Relaxed structures from a DFT study of the reaction C2H5* → C2H5(g) (desorption of a radical) at a surface As atom on otherwise clean GaAs(001)-c(4×4)β

They can include metastable forms and reference structures, such as a clean host or a free molecule. Learned potentials proposed many of the starting structures, and made any amorphous part.

A slab (As38C2Ga24H17), relaxed in r2SCAN+rVV10 with the first 28 atoms held:
81
Lattice="11.2954 0 0 0 11.2954 0 0 0 27.5" pbc="T T F"
H 0.589 0.589 6
H 6.237 0.589 6
H 2.235 2.235 6
H 7.882 2.235 6
H 5.058 5.058 6
H 10.706 5.058 6
H 0.589 6.237 6
H 6.237 6.237 6
H 2.235 7.882 6
H 7.882 7.882 6
H 5.058 10.706 6
H 10.706 10.706 6
As 1.412 1.412 6.994
As 7.06 1.412 6.994
As 4.236 4.236 6.994
As 9.883 4.236 6.994
As 1.412 7.06 6.994
As 7.06 7.06 6.994
As 4.236 9.883 6.994
As 9.883 9.883 6.994
Ga 2.824 0 8.406
Ga 8.472 0 8.406
Ga 0 2.824 8.406
Ga 5.648 2.824 8.406
Ga 2.824 5.648 8.406
Ga 8.472 5.648 8.406
Ga 0 8.472 8.406
Ga 5.648 8.472 8.406
As 9.874 1.429 9.814
As 4.229 1.476 9.818
As 1.477 4.229 9.817
As 7.09 4.206 9.818
As 4.206 7.09 9.818
As 9.881 7.108 9.819
As 1.429 9.874 9.814
As 7.108 9.881 9.819
Ga 0.035 0.035 11.231
Ga 5.693 0.059 11.179
Ga 5.62 5.62 11.19
Ga 0.059 5.693 11.178
Ga 2.925 2.925 11.299
Ga 8.549 2.875 11.252
Ga 2.875 8.549 11.252
Ga 8.587 8.587 11.27
As 7.082 7.083 12.478
As 1.472 1.472 12.586
As 10.033 4.231 12.59
As 4.231 10.032 12.591
As 7.118 1.444 12.653
As 1.444 7.119 12.653
As 4.293 4.293 12.826
As 9.964 9.964 12.777
Ga 8.52 5.643 13.789
Ga 5.642 8.518 13.791
Ga 2.838 0.114 14.086
Ga 0.114 2.837 14.086
Ga 8.633 0.232 14.172
Ga 5.638 2.67 14.172
Ga 2.67 5.638 14.172
Ga 0.233 8.634 14.172
As 9.836 7.022 15.301
As 7.022 9.835 15.301
As 7.34 4.218 15.374
As 4.217 7.337 15.376
As 4.163 1.43 15.683
As 10.191 1.41 15.662
As 1.43 4.163 15.682
As 1.411 10.191 15.663
As 6.33 6.327 16.349
As 9.098 3.328 16.824
As 10.812 5.263 16.795
As 8.11 8.109 16.763
As 3.328 9.098 16.825
As 5.263 10.812 16.795
H 5.167 3.829 17.743
H 3.887 5.041 17.708
C 4.803 4.741 18.222
C 5.848 5.841 18.201
H 6.779 5.542 18.687
H 5.496 6.762 18.67
H 4.539 4.493 19.253
